Relaxed surfaces of La5As3S4Ba2 (R-3m)

Miller indices refer to the conventional cell with roughly a = 4.4 Å, c = 75.0 Å. A slab's termination, or an adsorbate's site, needn't be the most stable one. Unless it was free, the lattice is the bulk crystal's, which may come from another functional.

A (0 1 -1 14) slab (12 As, 8 Ba, 20 La and 16 S atoms), relaxed in r2SCAN:
56
Lattice="4.3469 0 0 0 30.6073 0 0 0 25.2251" pbc="T T F"
S 0 13.023 7.928
S 0 30.528 7.91
Ba 2.173 2.29 7.967
S 0 4.603 8.04
As 0 8.839 7.999
Ba 2.173 15.395 7.97
S 0 17.705 8.046
As 0 21.944 7.953
As 0 26.353 7.994
La 2.173 19.84 8.135
La 2.173 24.126 8.111
La 2.173 28.431 8.131
La 2.173 6.697 8.185
La 2.173 10.937 8.158
S 2.173 10.907 11.001
S 2.173 28.402 10.979
Ba 0 0.127 11.069
S 2.173 2.417 11.068
La 0 4.521 11.087
As 2.173 6.663 11.102
La 0 8.787 11.11
Ba 0 13.232 11.085
S 2.173 15.531 11.083
La 0 17.642 11.084
As 2.173 19.766 11.059
La 0 21.972 11.084
As 2.173 24.168 11.093
La 0 26.273 11.079
La 2.173 2.373 14.115
As 0 4.498 14.123
La 2.173 6.64 14.138
La 2.173 15.494 14.146
As 0 17.599 14.132
La 2.173 19.795 14.142
La 2.173 24.126 14.141
S 0 26.237 14.142
Ba 2.173 28.536 14.14
S 0 0.253 14.225
S 0 8.743 14.158
Ba 2.173 11.033 14.156
S 0 13.365 14.246
As 0 22.002 14.166
La 0 4.463 17.04
La 0 0.224 17.067
La 0 13.337 17.094
La 0 17.642 17.115
La 0 21.928 17.09
As 2.173 2.321 17.226
S 2.173 6.557 17.185
As 2.173 15.415 17.231
S 2.173 24.063 17.179
Ba 0 8.87 17.258
S 2.173 11.24 17.315
As 2.173 19.823 17.273
Ba 0 26.373 17.255
S 2.173 28.745 17.297

A (0 1 -1 14) slab with AsBa2La5S4 beyond the crystal's formula (22 As, 16 Ba, 40 La and 32 S atoms), relaxed in r2SCAN:
110
Lattice="8.6939 0 0 0 30.6073 0 0 0 25.2251" pbc="T T F"
S -0.001 13.027 7.929
S 4.348 13.025 7.931
As 8.692 21.928 7.908
S 0 30.509 7.912
S 4.346 30.513 7.918
Ba 2.172 2.277 7.973
Ba 6.521 2.277 7.973
S 0 4.602 8.043
S 4.347 4.601 8.044
As 0 8.84 7.997
As 4.347 8.84 7.998
Ba 2.18 15.393 7.992
Ba 6.514 15.393 7.997
S 4.348 17.763 8.024
As 4.347 26.309 7.967
As 8.692 26.32 8.008
S 8.693 17.746 8.075
La 2.116 24.18 8.134
La 6.576 24.179 8.143
La 2.181 28.424 8.142
La 6.512 28.424 8.142
La 2.173 6.695 8.185
La 6.52 6.695 8.184
La 2.173 10.941 8.158
La 6.521 10.941 8.157
La 2.112 19.777 8.183
La 6.581 19.776 8.193
S 2.173 10.906 10.997
S 6.521 10.906 10.996
S 2.177 28.4 10.979
S 6.516 28.4 10.978
Ba 0 0.117 11.071
Ba 4.346 0.12 11.073
S 2.173 2.415 11.07
S 6.521 2.415 11.07
La 0 4.519 11.088
La 4.347 4.519 11.088
As 2.174 6.662 11.101
As 6.52 6.663 11.101
La 0.001 8.786 11.112
La 4.346 8.786 11.111
Ba 0.001 13.241 11.091
Ba 4.346 13.24 11.091
S 2.177 15.529 11.079
S 6.517 15.532 11.092
La 0.003 17.626 11.12
La 4.344 17.634 11.094
As 2.175 19.769 11.07
As 6.52 19.768 11.088
La 0.003 21.977 11.082
La 4.344 21.974 11.105
As 2.174 24.162 11.076
As 6.519 24.16 11.092
La 0.001 26.275 11.106
La 4.345 26.265 11.077
La 2.173 2.374 14.114
La 6.521 2.374 14.114
As 0 4.498 14.124
As 4.347 4.498 14.124
La 2.173 6.642 14.137
La 6.521 6.641 14.137
La 2.172 15.493 14.119
La 6.522 15.502 14.148
As -0.001 17.606 14.149
As 4.348 17.608 14.133
La 2.171 19.79 14.143
La 6.523 19.793 14.12
As 4.348 21.999 14.137
La 2.17 24.141 14.105
La 6.524 24.133 14.131
S 4.35 26.236 14.133
S 8.691 26.239 14.146
Ba 2.172 28.526 14.135
Ba 6.521 28.528 14.134
S 0 0.254 14.228
S 4.347 0.254 14.229
S 0.001 8.745 14.156
S 4.347 8.745 14.156
Ba 2.173 11.043 14.154
Ba 6.521 11.04 14.152
S 4.351 13.368 14.247
S 8.69 13.368 14.247
As 8.693 21.998 14.156
La 0 4.465 17.041
La 4.347 4.465 17.041
La 0.061 21.991 17.042
La 4.286 21.991 17.032
La 0.001 0.219 17.067
La 4.346 0.219 17.068
La 4.355 13.344 17.083
La 8.686 13.344 17.083
La 0.058 17.587 17.091
La 4.291 17.589 17.082
As 2.173 2.32 17.228
As 6.521 2.32 17.227
S 2.174 6.559 17.182
S 6.52 6.559 17.181
As 2.175 15.448 17.217
S 2.174 24.021 17.15
S 6.519 24.005 17.201
Ba 4.353 26.375 17.228
Ba 8.687 26.375 17.233
Ba 0.001 8.883 17.252
Ba 4.346 8.883 17.252
S 2.174 11.258 17.313
S 6.521 11.254 17.307
As 6.52 15.459 17.258
As 2.176 19.839 17.317
S 2.174 28.741 17.296
S 6.52 28.742 17.294

A (0 1 -1 14) slab with As3La5S4 beyond the crystal's formula (24 As, 14 Ba, 40 La and 32 S atoms), relaxed in r2SCAN:
110
Lattice="8.6939 0 0 0 30.6073 0 0 0 25.2251" pbc="T T F"
Ba 2.179 2.27 7.815
As 0.004 21.892 7.941
As 4.343 21.892 7.941
S 0.112 30.329 7.88
S 4.236 30.329 7.88
As 4.37 8.878 8.015
S 0.004 13.025 7.995
S 4.341 13.027 7.999
Ba 2.174 15.382 8.02
Ba 6.519 15.381 8.02
As 4.379 26.267 7.957
As 8.662 26.267 7.957
La 2.174 28.362 8.033
La 6.521 28.464 8.002
S 0.102 4.744 8.111
S 4.244 4.745 8.117
As 8.669 8.877 8.05
S 4.348 17.678 8.081
S 8.693 17.677 8.08
La 2.173 19.799 8.146
La 6.521 19.801 8.146
La 2.174 24.075 8.07
La 6.52 24.074 8.066
La 6.522 6.622 8.151
La 2.171 6.732 8.176
La 2.171 10.953 8.212
La 6.521 10.956 8.207
Ba 4.384 0.169 10.924
Ba 8.658 0.169 10.924
S 2.174 28.391 10.921
S 6.521 28.397 10.882
S 2.174 2.42 10.991
La 4.364 4.505 11.039
La 8.676 4.504 11.033
La 4.351 26.256 11.012
La 8.691 26.256 11.012
As 2.168 6.665 11.128
As 6.525 6.661 11.097
La 4.351 8.792 11.117
La 8.689 8.795 11.147
S 2.171 10.906 11.075
S 6.522 10.908 11.073
S 2.174 15.524 11.141
S 6.519 15.523 11.14
La -0.001 17.635 11.118
La 4.347 17.634 11.118
As 2.173 19.753 11.072
As 6.52 19.754 11.072
La 0 21.954 11.074
La 4.347 21.954 11.074
As 2.174 24.157 11.057
As 6.521 24.153 11.058
S 6.519 2.458 11.194
Ba 0 13.224 11.158
Ba 4.346 13.226 11.16
S 4.348 8.703 14.032
La 2.179 2.365 14.078
La 6.516 2.369 14.108
As 0.006 4.496 14.097
As 4.343 4.499 14.128
La 2.174 24.133 14.107
La 6.52 24.133 14.107
S 0 26.244 14.085
S 4.348 26.245 14.085
Ba 2.173 28.543 14.067
Ba 6.522 28.542 14.065
S 0.002 0.254 14.15
S 4.346 0.252 14.152
La 2.191 6.656 14.192
La 6.503 6.655 14.187
S -0.001 8.741 14.234
La 2.177 15.512 14.213
La 6.517 15.512 14.213
As 0 17.611 14.168
As 4.347 17.614 14.167
La 2.173 19.814 14.151
La 6.521 19.814 14.151
As 0 22.014 14.153
As 4.347 22.014 14.153
Ba 2.21 10.991 14.302
Ba 6.483 10.991 14.301
S 0 13.377 14.304
S 4.346 13.37 14.343
La 0.003 0.207 17.013
La 4.346 0.205 17.018
La 0.003 4.428 17.049
La 4.345 4.538 17.074
S 2.071 6.416 17.114
S 6.623 6.415 17.108
La 0 21.968 17.079
La 4.347 21.967 17.079
S 2.175 24.09 17.145
S 6.52 24.09 17.144
As 2.198 2.283 17.175
As 6.497 2.283 17.21
La 4.346 13.304 17.224
La 0 13.405 17.192
La 0 17.693 17.155
La 4.347 17.693 17.159
Ba -0.001 26.386 17.205
Ba 4.348 26.386 17.205
S 2.169 28.743 17.231
S 6.526 28.74 17.227
S 2.061 11.438 17.345
S 6.631 11.438 17.345
As 2.205 15.5 17.268
As 6.488 15.501 17.268
As 2.17 19.876 17.284
As 6.524 19.876 17.284
Ba 8.689 8.89 17.41

A (0 1 -1 14) slab with As2Ba4La6S6 beyond the crystal's formula (11 As, 10 Ba, 21 La and 18 S atoms), relaxed in r2SCAN:
60
Lattice="4.3469 0 0 0 30.6073 0 0 0 28.3078" pbc="T T F"
Ba 2.173 2.612 7.914
S 0 13.046 8.015
S 0 4.782 8.102
As 0 8.935 8.098
Ba 2.173 15.351 8.081
S 0 17.666 8.126
La 2.173 19.612 8.239
La 2.173 6.841 8.271
La 2.173 11.003 8.258
Ba 0 0.016 10.925
S 2.173 28.301 10.938
S 2.173 2.417 11.003
As 2.173 24.182 11
La 0 4.553 11.14
S 2.173 10.94 11.102
As 2.173 19.79 11.065
La 0 22.016 11.102
La 0 26.25 11.123
As 2.173 6.7 11.189
La 0 8.827 11.215
Ba 0 13.258 11.182
S 2.173 15.534 11.183
La 0 17.635 11.175
S 0 26.222 13.971
S 0 0.258 14.058
La 2.173 2.357 14.083
As 0 21.99 14.1
La 2.173 24.092 14.092
Ba 2.173 28.562 14.068
As 0 4.5 14.154
La 2.173 6.643 14.225
Ba 2.173 11.045 14.24
La 2.173 15.514 14.216
As 0 17.617 14.208
La 2.173 19.803 14.154
S 0 8.741 14.25
S 0 13.385 14.337
La 0 0.173 17.092
As 2.173 2.3 17.119
La 0 21.972 17.132
S 2.173 24.072 17.125
Ba 0 26.349 17.126
La 0 4.447 17.168
La 0 13.356 17.185
La 0 17.591 17.205
As 2.173 19.817 17.243
S 2.173 28.667 17.206
S 2.173 6.582 17.305
As 2.173 15.425 17.308
Ba 0 8.984 17.383
S 2.173 11.306 17.37
La 2.173 2.158 20.036
La 2.173 19.995 20.069
La 2.173 28.604 20.05
As 0 0.064 20.21
S 0 4.217 20.206
S 0 21.941 20.182
Ba 2.173 24.256 20.227
S 0 26.561 20.293
Ba 2.173 6.387 20.394

A (0 1 -1 14) slab with As2Ba4La8S8 beyond the crystal's formula (20 As, 16 Ba, 38 La and 32 S atoms), relaxed in r2SCAN:
106
Lattice="4.3469 0 0 0 61.2146 0 0 0 25.2251" pbc="T T F"
S 0 30.615 7.806
Ba 2.173 33.002 7.901
As 0 39.51 7.934
S 0 43.679 7.89
Ba 2.173 46.04 7.949
Ba 2.173 2.272 8.03
S 0 35.297 7.963
S 0 48.345 8.036
As 0 52.569 7.954
As 0 56.965 8.015
S 0 61.128 7.956
S 0 4.579 8.117
As 0 8.792 8.096
S 0 12.941 8.069
La 2.173 28.662 8.117
La 2.173 37.371 8.112
La 2.173 41.6 8.106
La 2.173 50.47 8.131
La 2.173 54.744 8.12
Ba 2.173 15.266 8.194
S 0 17.574 8.234
La 2.173 59.037 8.161
La 2.173 6.661 8.268
La 2.173 10.887 8.272
La 2.173 19.529 8.328
As 2.173 24.168 10.865
La 0 26.233 10.94
S 2.173 28.409 10.86
S 2.173 41.55 10.949
Ba 0 30.762 10.978
S 2.173 33.076 10.987
La 0 35.171 11.005
As 2.173 37.315 11.029
La 0 39.442 11.049
S 2.173 58.995 11.009
Ba 0 0.106 11.121
S 2.173 2.388 11.13
S 2.173 10.86 11.105
La 0 21.991 11.056
Ba 0 43.867 11.052
S 2.173 46.16 11.061
La 0 48.263 11.073
As 2.173 50.383 11.054
La 0 52.584 11.088
As 2.173 54.774 11.104
La 0 56.874 11.101
La 0 4.481 11.163
As 2.173 6.625 11.184
La 0 8.748 11.214
Ba 0 13.191 11.243
As 2.173 19.764 11.162
S 2.173 15.48 11.315
La 0 17.606 11.277
La 2.173 24.161 13.948
S 0 26.287 13.91
Ba 2.173 28.577 13.982
La 2.173 33.02 14.011
As 0 35.143 14.041
As 0 22.004 14.064
S 0 30.908 14.12
La 2.173 37.286 14.062
S 0 39.379 14.095
Ba 2.173 41.662 14.105
La 2.173 46.108 14.124
As 0 48.209 14.121
La 2.173 50.398 14.138
La 2.173 2.326 14.176
As 0 4.452 14.196
La 2.173 6.597 14.22
S 0 8.691 14.238
Ba 2.173 11.005 14.247
La 2.173 19.777 14.169
S 0 43.987 14.216
As 0 52.599 14.171
La 2.173 54.719 14.152
S 0 56.822 14.164
Ba 2.173 59.115 14.173
S 0 0.218 14.276
La 2.173 15.535 14.285
S 0 13.359 14.365
As 0 17.6 14.36
La 0 22.239 16.897
S 2.173 24.194 16.991
Ba 0 26.502 17.031
La 0 30.88 16.954
La 0 35.107 16.957
La 0 0.168 17.119
La 0 4.396 17.114
La 0 13.106 17.108
As 2.173 32.975 17.13
S 2.173 37.189 17.108
La 0 43.945 17.064
La 0 48.238 17.105
La 0 52.512 17.094
S 2.173 28.827 17.156
Ba 0 39.496 17.195
As 2.173 46.017 17.21
S 2.173 54.637 17.19
As 2.173 2.257 17.291
S 2.173 6.47 17.262
Ba 0 8.766 17.324
S 2.173 41.854 17.269
As 2.173 50.413 17.271
Ba 0 56.942 17.277
S 2.173 59.303 17.335
S 2.173 11.153 17.419

A (0 1 -1 14) slab with As2La4S4 beyond the crystal's formula (20 As, 12 Ba, 34 La and 28 S atoms), relaxed in r2SCAN:
94
Lattice="4.3469 0 0 0 61.2146 0 0 0 28.3078" pbc="T T F"
S 0 12.594 7.645
As 0 8.657 7.732
La 2.173 10.856 7.699
La 2.173 6.48 7.801
S 0 4.676 7.935
Ba 0 13.432 10.505
S 2.173 10.9 10.635
La 0 4.342 10.713
La 0 8.736 10.719
As 2.173 6.575 10.794
S 2.173 58.846 10.822
Ba 0 61.202 10.771
S 2.173 2.249 10.92
S 2.173 15.742 10.986
As 2.173 19.936 11.038
As 2.173 50.323 11.024
As 2.173 54.712 10.994
La 0 17.83 11.1
La 0 52.502 11.13
La 0 56.78 11.111
S 2.173 41.447 11.185
Ba 0 43.802 11.17
S 2.173 46.106 11.201
La 0 48.233 11.25
La 0 22.096 11.277
As 2.173 24.313 11.296
As 2.173 37.296 11.326
S 2.173 28.442 11.378
Ba 0 30.785 11.396
La 0 26.364 11.538
S 2.173 33.081 11.45
La 0 35.168 11.54
La 0 39.383 11.481
As 0 4.453 13.824
La 2.173 6.581 13.822
S 0 8.705 13.787
Ba 2.173 11.026 13.762
S 0 0.205 13.93
La 2.173 2.322 13.872
S 0 13.357 13.882
La 2.173 15.495 13.931
As 0 17.607 14.042
S 0 56.815 14.009
Ba 2.173 59.123 13.97
As 0 52.596 14.118
La 2.173 54.7 14.079
La 2.173 19.803 14.154
La 2.173 46.121 14.229
As 0 48.225 14.19
La 2.173 50.411 14.154
As 0 22 14.266
Ba 2.173 41.698 14.338
S 0 44.006 14.299
La 2.173 24.112 14.377
S 0 26.249 14.426
La 2.173 37.285 14.436
S 0 39.401 14.378
Ba 2.173 28.58 14.545
S 0 30.901 14.52
La 2.173 33.026 14.486
As 0 35.154 14.484
La 0 0.224 16.827
La 0 4.439 16.768
La 0 13.243 16.77
S 2.173 6.526 16.858
Ba 0 8.822 16.912
S 2.173 11.164 16.93
As 2.173 2.31 16.982
As 2.173 15.294 17.012
La 0 17.511 17.031
La 0 52.588 17.058
S 2.173 54.715 17.107
Ba 0 57.02 17.138
S 2.173 59.374 17.123
La 0 21.776 17.208
La 0 44.041 17.197
La 0 48.319 17.178
As 2.173 19.67 17.27
S 2.173 23.864 17.322
As 2.173 46.109 17.314
As 2.173 50.498 17.284
S 2.173 37.358 17.388
As 2.173 33.031 17.513
Ba 0 39.619 17.536
S 2.173 41.975 17.486
La 0 30.871 17.589
La 0 35.265 17.595
S 2.173 28.706 17.673
Ba 0 26.175 17.803
S 0 34.931 20.373
La 2.173 33.127 20.506
La 2.173 28.751 20.609
As 0 30.949 20.576
S 0 27.013 20.663
